Relaxed point defects in ThF3I (Pnma)

Each is one defect in a periodic cell, named by the atoms that it adds and removes. Nearby atoms may have rearranged, and its site needn't be the most stable one. Unless it was free, the lattice is the bulk crystal's, which may come from another functional.

O in place of one F atom (F35I12OTh12, charge -1), loosely relaxed in r2SCAN+rVV10:
60
Lattice="-8.6967 -4.1033 0 0 -4.1033 -10.1836 8.6967 -8.2065 0" pbc="T T T"
F 0.154 -5.143 -9.481
F 0.194 -13.422 -9.398
F 0.196 -9.152 -9.39
F -2.172 -13.33 -9.108
I 3.32 -13.329 -9.107
I 3.33 -9.26 -9.125
I -5.385 -9.229 -9.105
F -2.176 -9.24 -9.128
F -2.206 -5.131 -9.062
Th -1.034 -11.284 -8.822
Th 7.535 -11.286 -8.669
Th -1.167 -7.182 -8.675
F 1.065 -11.291 -7.742
F -7.692 -7.204 -7.729
F 0.99 -7.162 -7.746
F -3.441 -11.29 -7.483
F 5.348 -11.279 -7.522
F -3.37 -7.183 -7.525
Th 3.192 -11.285 -6.596
Th -5.521 -7.181 -6.597
Th 3.189 -7.183 -6.624
I -1.048 -13.313 -6.197
F 2.141 -13.34 -6.203
I -1.064 -9.281 -6.209
F 2.138 -9.233 -6.239
I -1.042 -5.135 -6.169
F 2.136 -5.129 -6.227
F 4.483 -9.27 -5.775
F -4.218 -9.194 -5.785
F -4.197 -5.128 -5.811
F 4.202 -11.322 -4.396
F 4.208 -7.176 -4.435
F -4.511 -7.144 -4.402
I 1.005 -7.173 -4.053
F -2.146 -11.285 -3.962
I 1.042 -11.255 -3.995
F -2.163 -7.181 -3.987
F -2.146 -3.078 -3.97
I 1.04 -3.09 -3.984
Th -3.207 -9.233 -3.588
Th 5.502 -9.231 -3.583
Th -3.207 -5.129 -3.585
F 3.401 -9.231 -2.742
F 3.398 -5.124 -2.725
F -5.356 -5.134 -2.65
F -1.028 -9.214 -2.427
F 7.71 -9.236 -2.416
F -1.05 -5.146 -2.441
Th 1.105 -9.126 -1.463
Th 1.094 -5.24 -1.458
Th -7.544 -5.127 -1.503
F 2.377 -7.183 -1.298
F 2.145 -11.261 -1.103
I -3.33 -7.189 -1.093
I 5.406 -7.185 -1.088
I -3.35 -3.054 -1.094
F 2.129 -3.092 -1.083
F -0.193 -11.292 -0.666
F -0.227 -3.1 -0.677
O 0.028 -7.178 -0.621

O in place of one F atom (F35I12OTh12, charge +1), loosely relaxed in r2SCAN+rVV10:
60
Lattice="-8.6967 -4.1033 0 0 -4.1033 -10.1836 8.6967 -8.2065 0" pbc="T T T"
F 0.175 -13.279 -9.538
F 0.186 -9.276 -9.487
F 0.154 -5.149 -9.527
I 3.326 -13.336 -9.155
I -5.336 -9.276 -9.16
I 3.349 -9.186 -9.166
F -2.167 -13.336 -9.022
F -2.167 -9.217 -8.979
F -2.192 -5.119 -9.039
Th 7.536 -11.278 -8.667
Th -1.164 -7.166 -8.644
Th -1.098 -11.282 -8.525
F -7.68 -7.192 -7.811
F 1.005 -7.188 -7.783
F 1.08 -11.268 -7.688
F 5.38 -11.273 -7.562
F -3.31 -11.288 -7.464
F -3.339 -7.176 -7.53
Th -5.501 -7.175 -6.675
Th 3.238 -11.283 -6.632
Th 3.206 -7.193 -6.648
F 2.167 -5.138 -6.289
F 2.197 -13.349 -6.23
F 2.177 -9.218 -6.233
I -0.978 -5.135 -6.167
I -0.984 -13.398 -6.129
I -0.972 -9.154 -6.099
F -4.139 -5.053 -5.859
F -4.188 -9.255 -5.823
F 4.526 -9.273 -5.787
F -4.433 -7.134 -4.51
F 4.185 -11.297 -4.363
F 4.209 -7.2 -4.422
F -2.133 -11.32 -3.999
I 1.061 -11.335 -4.037
F -2.137 -3.051 -4.02
I 1.097 -3.1 -4.033
I 1.125 -7.143 -3.92
F -2.139 -7.174 -3.825
Th -3.185 -9.273 -3.65
Th -3.195 -5.079 -3.676
Th 5.498 -9.242 -3.569
F 3.32 -9.233 -2.62
F -5.234 -5.236 -2.622
F 3.476 -5.025 -2.643
F -1.022 -9.28 -2.471
F -1.044 -5.061 -2.494
F 7.713 -9.245 -2.424
Th 1.116 -9.337 -1.544
Th -7.536 -5.159 -1.527
Th 1.053 -5.054 -1.51
F 2.21 -11.341 -1.138
I 5.339 -7.187 -1.108
I -3.28 -3.081 -1.087
F 2.27 -3.087 -1.148
I -3.021 -7.17 -0.979
F 1.549 -7.182 -0.758
F -0.16 -11.283 -0.707
O -1.085 -7.117 -0.677
F -0.121 -3.106 -0.706
